Relaxed structures: Fm-3m BaO(100) on P-4m2 CdZnTe2(001) [zincblende (100)]

5 cells of BaO(100) on 4 of CdZnTe2(001), with [031] along [010]; the film is strained by +1.6% and +1.6% in the plane and −0.8% along its normal. The learned potential PET-MAD placed the film on the substrate, for up to three pairs of terminations. DFT then relaxed up to 6 Å on each side of the interface, with the rest of the substrate held and the rest of the film rigid, and the same atoms of each slab alone.

The interface (35 Ba, 16 Cd, 35 O, 32 Te and 16 Zn atoms), relaxed in r2SCAN+rVV10:
134
Lattice="0 8.861 0 -8.861 0 0 0 0 56" pbc="T T F"
Te -2.208 0.237 6.876
Zn -6.643 2.222 6.871
Te -2.206 4.206 6.872
Te -6.639 4.668 6.876
Zn -2.213 6.652 6.871
Te -6.636 8.637 6.872
Cd -8.853 4.429 8.657
Cd -4.42 4.427 8.654
Cd -8.851 8.857 8.654
Cd -4.422 8.859 8.657
Te -8.853 2.212 10.398
Te -4.438 2.214 10.399
Te -4.422 6.643 10.398
Te -0.008 6.645 10.399
Zn -6.646 2.215 11.848
Zn -2.215 2.215 11.848
Zn -6.646 6.646 11.848
Zn -2.215 6.646 11.848
Te -6.646 0 13.311
Te -2.215 0 13.311
Te -6.646 4.431 13.311
Te -2.215 4.431 13.311
Cd -4.431 0 15.039
Cd 0 0 15.039
Cd -4.431 4.431 15.039
Cd 0 4.431 15.039
Te -4.431 2.215 16.766
Te 0 2.215 16.766
Te -4.431 6.646 16.766
Te 0 6.646 16.766
Zn -6.646 2.215 18.229
Zn -2.215 2.215 18.229
Zn -6.646 6.646 18.229
Zn -2.215 6.646 18.229
Te -6.646 0 19.692
Te -2.215 0 19.692
Te -6.646 4.431 19.692
Te -2.215 4.431 19.692
Cd -4.431 0 21.419
Cd 0 0 21.419
Cd -4.431 4.431 21.419
Cd 0 4.431 21.419
Te -4.431 2.215 23.147
Te 0 2.215 23.147
Te -4.431 6.646 23.147
Te 0 6.646 23.147
Zn -6.646 2.215 24.609
Zn -2.215 2.215 24.609
Zn -6.646 6.646 24.609
Zn -2.215 6.646 24.609
Te -2.141 0.003 26.082
Te -6.665 4.432 26.056
Te -2.197 4.426 26.055
Te -6.712 8.856 26.079
Cd -4.431 4.427 27.747
Cd -4.428 8.848 27.684
Cd -0.003 4.418 27.81
Cd -8.853 8.854 27.968
Te -5.15 2.184 29.358
Te -3.695 6.663 29.364
Te -0.505 2.284 29.605
Te -8.334 6.547 29.587
Zn -2.957 2.425 30.608
Zn -5.89 6.336 30.598
O -3.193 2.549 32.496
Ba -6.529 3.419 32.504
Ba -2.314 5.314 32.493
O -5.639 6.162 32.482
Ba -4.423 8.794 32.618
Ba -0.76 1.524 32.919
Ba -8.076 7.159 32.928
O -6.974 0.822 33.023
O -8.839 4.399 33.022
O -1.863 7.899 33.023
Ba -3.525 2.638 35.342
Ba -5.309 6.076 35.349
O -6.129 3.51 35.357
O -2.707 5.201 35.359
O -4.416 8.783 35.354
Ba -6.97 0.842 35.544
O -0.919 1.706 35.504
Ba -8.85 4.349 35.527
O -7.914 7.007 35.519
Ba -1.862 7.867 35.545
O -7.074 0.811 38.21
Ba -0.872 1.698 38.21
O -3.53 2.584 38.21
Ba -6.188 3.47 38.21
O -8.847 4.356 38.21
Ba -2.644 5.242 38.21
O -5.302 6.128 38.21
Ba -7.96 7.014 38.21
O -1.758 7.9 38.21
Ba -4.416 8.786 38.21
Ba -7.074 0.811 40.947
O -0.872 1.698 40.947
Ba -3.53 2.584 40.947
O -6.188 3.47 40.947
Ba -8.847 4.356 40.947
O -2.644 5.242 40.947
Ba -5.302 6.128 40.947
O -7.96 7.014 40.947
Ba -1.758 7.9 40.947
O -4.416 8.786 40.947
O -7.074 0.811 43.684
Ba -0.872 1.698 43.684
O -3.53 2.584 43.684
Ba -6.188 3.47 43.684
O -8.847 4.356 43.684
Ba -2.644 5.242 43.684
O -5.302 6.128 43.684
Ba -7.96 7.014 43.684
O -1.758 7.9 43.684
Ba -4.416 8.786 43.684
Ba -7.072 0.815 46.436
Ba -3.527 2.587 46.436
Ba -8.844 4.359 46.436
Ba -5.3 6.131 46.436
Ba -1.755 7.904 46.436
O -0.887 1.697 46.493
O -6.203 3.469 46.493
O -2.659 5.241 46.493
O -7.975 7.014 46.493
O -4.431 8.786 46.493
O -7.081 0.796 49.006
O -3.537 2.569 49.006
O -8.853 4.341 49.006
O -5.309 6.113 49.006
O -1.765 7.885 49.006
Ba -0.874 1.694 49.129
Ba -6.191 3.466 49.129
Ba -2.646 5.238 49.129
Ba -7.963 7.01 49.129
Ba -4.418 8.783 49.129

The strained slab of Fm-3m BaO(100) alone (35 Ba and 35 O atoms), relaxed in r2SCAN+rVV10:
70
Lattice="0 8.861 0 -8.861 0 0 0 0 30.24" pbc="T T F"
Ba -0.878 1.685 6.945
Ba -6.193 3.463 6.944
Ba -2.649 5.227 6.945
Ba -7.968 7.008 6.945
Ba -4.424 8.774 6.945
O -7.083 0.789 7.069
O -3.539 2.568 7.069
O -8.854 4.339 7.07
O -5.304 6.105 7.07
O -1.76 7.887 7.07
Ba -7.074 0.806 9.637
O -0.869 1.689 9.563
Ba -3.529 2.577 9.637
O -6.186 3.463 9.565
Ba -8.845 4.35 9.638
O -2.64 5.234 9.566
Ba -5.302 6.122 9.638
O -7.956 7.008 9.563
Ba -1.757 7.893 9.637
O -4.413 8.778 9.561
O -7.062 0.806 12.387
Ba -0.859 1.692 12.387
O -3.518 2.578 12.387
Ba -6.176 3.464 12.387
O -8.834 4.35 12.387
Ba -2.631 5.236 12.387
O -5.29 6.122 12.387
Ba -7.948 7.009 12.387
O -1.745 7.895 12.387
Ba -4.404 8.781 12.387
Ba -7.062 0.806 15.124
O -0.859 1.692 15.124
Ba -3.518 2.578 15.124
O -6.176 3.464 15.124
Ba -8.834 4.35 15.124
O -2.631 5.236 15.124
Ba -5.29 6.122 15.124
O -7.948 7.009 15.124
Ba -1.745 7.895 15.124
O -4.404 8.781 15.124
O -7.062 0.806 17.861
Ba -0.859 1.692 17.861
O -3.518 2.578 17.861
Ba -6.176 3.464 17.861
O -8.834 4.35 17.861
Ba -2.631 5.236 17.861
O -5.29 6.122 17.861
Ba -7.948 7.009 17.861
O -1.745 7.895 17.861
Ba -4.404 8.781 17.861
Ba -7.059 0.809 20.613
Ba -3.515 2.581 20.613
Ba -8.832 4.354 20.613
Ba -5.287 6.126 20.613
Ba -1.743 7.898 20.613
O -0.874 1.692 20.669
O -6.191 3.464 20.669
O -2.646 5.236 20.669
O -7.963 7.008 20.669
O -4.419 8.78 20.669
O -7.069 0.791 23.183
O -3.524 2.563 23.183
O -8.841 4.335 23.183
O -5.297 6.107 23.183
O -1.752 7.88 23.183
Ba -0.861 1.688 23.306
Ba -6.178 3.461 23.306
Ba -2.634 5.233 23.306
Ba -7.95 7.005 23.306
Ba -4.406 8.777 23.306
